Relaxed crystal structures

Mn4Nb2O9 (P-3c1), relaxed in r2SCAN:
{"group": "P-3c1", "cell": {"a": 5.286, "c": 14.291}, "sites": [["Nb", "4c", 0, 0, 0.3579], ["Mn", "4d", "1/3", "2/3", 0.0173], ["Mn", "4d", "1/3", "2/3", 0.302], ["O", "6f", 0.2805, 0, 0.25], ["O", "12g", 0.3379, 0.3125, 0.0854]]}
